Relaxed structures: Fm-3m MgS(100) on P4mm BaTiO3(100)

5 cells of MgS(100) on 4 of BaTiO3(100), with [031] along [010]; the film is strained by −1.4% and −2.9% in the plane and +1.5% along its normal. The learned potential PET-MAD placed the film on the substrate, for up to three pairs of terminations. DFT then relaxed up to 6 Å on each side of the interface, with the rest of the substrate held and the rest of the film rigid, and the same atoms of each slab alone.

The interface (20 Ba, 35 Mg, 60 O, 35 S and 20 Ti atoms), relaxed in r2SCAN+rVV10:
170
Lattice="7.9523 0 0 0 8.0758 0 0 0 50.4" pbc="T T F"
O 1.981 1.968 7.118
O 5.957 1.968 7.118
O 1.981 6.006 7.118
O 5.957 6.006 7.118
Ba 0.01 0.02 7.163
Ba 3.986 0.02 7.163
Ba 0.01 4.058 7.163
Ba 3.986 4.058 7.163
O 3.968 1.98 9.028
O 7.944 1.98 9.028
Ti 2.004 2.074 9.011
Ti 5.98 2.074 9.011
O 1.986 3.969 9.021
O 5.962 3.969 9.021
O 3.968 6.018 9.028
O 7.944 6.018 9.028
Ti 2.004 6.112 9.011
Ti 5.98 6.112 9.011
O 1.986 8.007 9.021
O 5.962 8.007 9.021
Ba 0.004 0.014 11.068
Ba 3.98 0.014 11.068
O 1.986 1.972 11.058
O 5.962 1.972 11.058
Ba 0.004 4.052 11.068
Ba 3.98 4.052 11.068
O 1.986 6.01 11.058
O 5.962 6.01 11.058
O 0 1.974 13.028
O 3.976 1.974 13.028
Ti 1.988 2.087 13.028
Ti 5.964 2.087 13.028
O 1.988 3.953 13.028
O 5.964 3.953 13.028
O 0 6.012 13.028
O 3.976 6.012 13.028
Ti 1.988 6.125 13.028
Ti 5.964 6.125 13.028
O 1.988 7.991 13.028
O 5.964 7.991 13.028
Ba 0 0.013 15.016
Ba 3.976 0.013 15.016
O 1.988 1.974 15.016
O 5.964 1.974 15.016
Ba 0 4.051 15.016
Ba 3.976 4.051 15.016
O 1.988 6.012 15.016
O 5.964 6.012 15.016
O 0 1.974 17.005
O 3.976 1.974 17.005
Ti 1.988 2.087 17.005
Ti 5.964 2.087 17.005
O 1.988 3.953 17.005
O 5.964 3.953 17.005
O 0 6.012 17.005
O 3.976 6.012 17.005
Ti 1.988 6.125 17.005
Ti 5.964 6.125 17.005
O 1.988 7.991 17.005
O 5.964 7.991 17.005
Ba 0 0.013 18.993
Ba 3.976 0.013 18.993
O 1.988 1.974 18.993
O 5.964 1.974 18.993
Ba 0 4.051 18.993
Ba 3.976 4.051 18.993
O 1.988 6.012 18.993
O 5.964 6.012 18.993
O 3.923 1.993 20.993
O 7.917 1.981 20.957
Ti 2.017 2.118 20.968
Ti 6.04 2.134 20.975
O 1.979 3.947 20.966
O 5.977 3.964 20.952
O 0.045 5.989 20.965
O 4.034 5.992 20.998
Ti 1.904 6.104 20.965
Ti 5.929 6.114 20.974
O 1.969 7.953 20.992
O 5.987 7.978 20.985
Ba 3.984 0.004 22.853
Ba 7.919 0.03 23.009
O 1.834 2 22.971
O 5.983 2.113 22.968
Ba 3.983 4.051 23.005
O 1.979 5.87 22.985
O 6.119 5.966 22.957
Ba 0.023 4.044 23.203
O 3.892 1.854 24.696
O 4.083 6.07 24.747
O 2.058 7.934 24.693
O 5.877 8.045 24.687
Ti 2.116 1.88 24.871
Ti 5.863 2.172 24.907
Ti 2.068 6.174 24.868
Ti 5.872 6.293 24.861
O 5.84 4.036 25.14
O 0.257 6.043 25.224
O 7.607 1.843 25.255
O 2.016 3.631 25.267
Mg 5.521 4.505 27.326
S 1.68 0.853 27.387
Mg 7.316 1.534 27.384
S 4.851 2.166 27.419
Mg 2.242 3.351 27.406
S 2.979 5.683 27.387
Mg 0.514 6.242 27.386
S 6.158 6.981 27.392
S 7.856 3.914 27.72
Mg 3.916 7.966 27.662
Mg 1.538 0.743 30.102
S 7.103 1.44 30.092
Mg 4.756 2.315 30.11
S 2.371 3.132 30.09
Mg 7.878 3.926 30.146
S 5.447 4.731 30.099
Mg 3.077 5.55 30.119
S 0.727 6.404 30.084
Mg 6.294 7.106 30.131
S 3.918 7.966 30.149
S 1.527 0.696 32.739
Mg 7.093 1.503 32.739
S 4.708 2.311 32.739
Mg 2.322 3.118 32.739
S 7.889 3.926 32.739
Mg 5.503 4.734 32.739
S 3.117 5.541 32.739
Mg 0.732 6.349 32.739
S 6.298 7.156 32.739
Mg 3.912 7.964 32.739
Mg 1.527 0.696 35.369
S 7.093 1.503 35.369
Mg 4.708 2.311 35.369
S 2.322 3.118 35.369
Mg 7.889 3.926 35.369
S 5.503 4.734 35.369
Mg 3.117 5.541 35.369
S 0.732 6.349 35.369
Mg 6.298 7.156 35.369
S 3.912 7.964 35.369
S 1.527 0.696 37.999
Mg 7.093 1.503 37.999
S 4.708 2.311 37.999
Mg 2.322 3.118 37.999
S 7.889 3.926 37.999
Mg 5.503 4.734 37.999
S 3.117 5.541 37.999
Mg 0.732 6.349 37.999
S 6.298 7.156 37.999
Mg 3.912 7.964 37.999
S 7.093 1.5 40.595
S 2.321 3.115 40.595
S 5.502 4.73 40.595
S 0.731 6.346 40.595
S 3.912 7.961 40.595
Mg 1.526 0.694 40.683
Mg 4.707 2.309 40.683
Mg 7.888 3.924 40.683
Mg 3.116 5.539 40.683
Mg 6.297 7.154 40.683
Mg 7.092 1.5 43.128
Mg 2.32 3.115 43.128
Mg 5.501 4.731 43.128
Mg 0.73 6.346 43.128
Mg 3.911 7.961 43.128
S 1.526 0.691 43.323
S 4.707 2.306 43.323
S 7.888 3.921 43.323
S 3.117 5.537 43.323
S 6.298 7.152 43.323

The strained slab of Fm-3m MgS(100) alone (35 Mg and 35 S atoms), relaxed in r2SCAN+rVV10:
70
Lattice="7.9523 0 0 0 8.0758 0 0 0 30.24" pbc="T T F"
S 1.53 0.693 7.156
S 4.71 2.308 7.156
S 7.891 3.923 7.156
S 3.12 5.538 7.156
S 6.301 7.154 7.156
Mg 7.096 1.5 7.352
Mg 2.325 3.116 7.352
Mg 5.505 4.731 7.352
Mg 0.734 6.346 7.352
Mg 3.915 7.961 7.352
Mg 1.53 0.694 9.812
Mg 4.711 2.309 9.812
Mg 7.892 3.924 9.812
Mg 3.12 5.539 9.812
Mg 6.301 7.154 9.812
S 7.096 1.501 9.88
S 2.325 3.116 9.88
S 5.506 4.731 9.88
S 0.735 6.347 9.88
S 3.916 7.962 9.88
S 1.53 0.695 12.49
Mg 7.097 1.502 12.49
S 4.711 2.31 12.49
Mg 2.325 3.118 12.49
S 7.892 3.925 12.49
Mg 5.506 4.733 12.49
S 3.121 5.54 12.49
Mg 0.735 6.348 12.49
S 6.302 7.156 12.49
Mg 3.916 7.963 12.49
Mg 1.53 0.695 15.12
S 7.097 1.502 15.12
Mg 4.711 2.31 15.12
S 2.325 3.118 15.12
Mg 7.892 3.925 15.12
S 5.506 4.733 15.12
Mg 3.121 5.54 15.12
S 0.735 6.348 15.12
Mg 6.302 7.156 15.12
S 3.916 7.963 15.12
S 1.53 0.695 17.75
Mg 7.097 1.502 17.75
S 4.711 2.31 17.75
Mg 2.325 3.118 17.75
S 7.892 3.925 17.75
Mg 5.506 4.733 17.75
S 3.121 5.54 17.75
Mg 0.735 6.348 17.75
S 6.302 7.156 17.75
Mg 3.916 7.963 17.75
S 7.096 1.499 20.346
S 2.325 3.114 20.346
S 5.506 4.73 20.346
S 0.735 6.345 20.346
S 3.915 7.96 20.346
Mg 1.529 0.693 20.433
Mg 4.71 2.308 20.433
Mg 7.891 3.923 20.433
Mg 3.12 5.538 20.433
Mg 6.301 7.153 20.433
Mg 7.095 1.5 22.878
Mg 2.324 3.115 22.878
Mg 5.505 4.73 22.878
Mg 0.733 6.345 22.878
Mg 3.914 7.96 22.878
S 1.53 0.69 23.073
S 4.711 2.305 23.073
S 7.892 3.921 23.073
S 3.12 5.536 23.073
S 6.301 7.151 23.073

The interface (20 Ba, 35 Mg, 60 O, 35 S and 20 Ti atoms), relaxed in r2SCAN+rVV10:
170
Lattice="7.9523 0 0 0 8.0758 0 0 0 50.4" pbc="T T F"
O 0.096 1.929 6.691
O 4.073 1.929 6.691
O 2.035 3.887 6.713
O 6.011 3.887 6.713
O 0.096 5.967 6.691
O 4.073 5.967 6.691
O 2.035 7.925 6.713
O 6.011 7.925 6.713
Ti 1.912 2.096 6.823
Ti 5.888 2.096 6.823
Ti 1.912 6.134 6.823
Ti 5.888 6.134 6.823
Ba 3.957 0.009 8.624
Ba 7.934 0.009 8.624
Ba 3.957 4.047 8.624
Ba 7.934 4.047 8.624
O 2.011 1.966 8.703
O 5.987 1.966 8.703
O 2.011 6.004 8.703
O 5.987 6.004 8.703
O 0.048 1.962 10.691
O 4.024 1.962 10.691
Ti 1.919 2.101 10.708
Ti 5.895 2.101 10.708
O 2.007 3.935 10.693
O 5.984 3.935 10.693
O 0.048 6 10.691
O 4.024 6 10.691
Ti 1.919 6.139 10.708
Ti 5.895 6.139 10.708
O 2.007 7.973 10.693
O 5.984 7.973 10.693
Ba 0 0.013 12.676
Ba 3.976 0.013 12.676
O 1.988 1.974 12.676
O 5.964 1.974 12.676
Ba 0 4.051 12.676
Ba 3.976 4.051 12.676
O 1.988 6.012 12.676
O 5.964 6.012 12.676
O 0 1.974 14.664
O 3.976 1.974 14.664
Ti 1.988 2.087 14.664
Ti 5.964 2.087 14.664
O 1.988 3.953 14.664
O 5.964 3.953 14.664
O 0 6.012 14.664
O 3.976 6.012 14.664
Ti 1.988 6.125 14.664
Ti 5.964 6.125 14.664
O 1.988 7.991 14.664
O 5.964 7.991 14.664
Ba 0 0.013 16.653
Ba 3.976 0.013 16.653
O 1.988 1.974 16.653
O 5.964 1.974 16.653
Ba 0 4.051 16.653
Ba 3.976 4.051 16.653
O 1.988 6.012 16.653
O 5.964 6.012 16.653
O 0 1.974 18.641
O 3.976 1.974 18.641
Ti 1.988 2.087 18.641
Ti 5.964 2.087 18.641
O 1.988 3.953 18.641
O 5.964 3.953 18.641
O 0 6.012 18.641
O 3.976 6.012 18.641
Ti 1.988 6.125 18.641
Ti 5.964 6.125 18.641
O 1.988 7.991 18.641
O 5.964 7.991 18.641
O 5.964 1.969 20.605
Ba 4 4.072 20.617
Ba 7.93 4.073 20.618
O 1.989 6.011 20.603
O 5.964 6.009 20.586
Ba 4 8.059 20.614
Ba 7.928 8.06 20.615
O 1.989 1.984 20.677
Ti 1.988 2.05 22.539
O 5.968 3.956 22.629
O 0.01 6.031 22.615
O 3.967 6.022 22.618
O 5.96 8.017 22.626
O 0.042 1.975 22.693
O 3.936 1.975 22.698
Ti 5.964 2.062 22.691
O 1.988 3.928 22.693
Ti 1.987 6.119 22.687
Ti 5.963 6.113 22.682
O 1.989 8.056 22.694
O 5.971 1.961 24.525
O 1.986 6.011 24.521
O 5.966 6.005 24.506
Ba 3.992 0.037 24.579
Ba 7.936 4.015 24.56
Ba 3.945 4.067 24.56
Ba 0.022 8.064 24.574
O 1.989 1.989 25.054
Mg 1.988 2.01 26.994
S 4.363 1.173 27.799
S 7.563 2.848 27.791
S 2.81 4.426 27.783
S 1.165 7.667 27.785
S 5.963 6.05 27.875
Mg 6.737 0.422 28.116
Mg 5.189 3.6 28.114
Mg 0.42 5.267 28.11
Mg 3.554 6.828 28.113
Mg 4.315 1.204 30.508
Mg 7.612 2.817 30.506
Mg 2.778 4.368 30.509
Mg 5.964 6.048 30.521
Mg 1.197 7.727 30.51
S 6.735 0.41 30.58
S 1.987 2.01 30.606
S 5.192 3.611 30.579
S 0.413 5.266 30.578
S 3.562 6.83 30.579
Mg 6.759 0.395 33.191
S 4.373 1.202 33.191
Mg 1.988 2.01 33.191
S 7.554 2.818 33.191
Mg 5.168 3.625 33.191
S 2.783 4.433 33.191
Mg 0.397 5.24 33.191
S 5.964 6.048 33.191
Mg 3.578 6.856 33.191
S 1.192 7.663 33.191
S 6.759 0.395 35.821
Mg 4.373 1.202 35.821
S 1.988 2.01 35.821
Mg 7.554 2.818 35.821
S 5.168 3.625 35.821
Mg 2.783 4.433 35.821
S 0.397 5.24 35.821
Mg 5.964 6.048 35.821
S 3.578 6.856 35.821
Mg 1.192 7.663 35.821
Mg 6.759 0.395 38.451
S 4.373 1.202 38.451
Mg 1.988 2.01 38.451
S 7.554 2.818 38.451
Mg 5.168 3.625 38.451
S 2.783 4.433 38.451
Mg 0.397 5.24 38.451
S 5.964 6.048 38.451
Mg 3.578 6.856 38.451
S 1.192 7.663 38.451
S 6.758 0.392 41.047
S 1.987 2.007 41.047
S 5.168 3.622 41.047
S 0.397 5.237 41.047
S 3.578 6.852 41.047
Mg 4.372 1.2 41.135
Mg 7.553 2.816 41.135
Mg 2.782 4.431 41.135
Mg 5.963 6.046 41.135
Mg 1.192 7.661 41.135
Mg 6.757 0.392 43.579
Mg 1.986 2.007 43.579
Mg 5.167 3.622 43.579
Mg 0.395 5.237 43.579
Mg 3.576 6.853 43.579
S 4.373 1.198 43.775
S 7.554 2.813 43.775
S 2.782 4.428 43.775
S 5.963 6.043 43.775
S 1.192 7.659 43.775
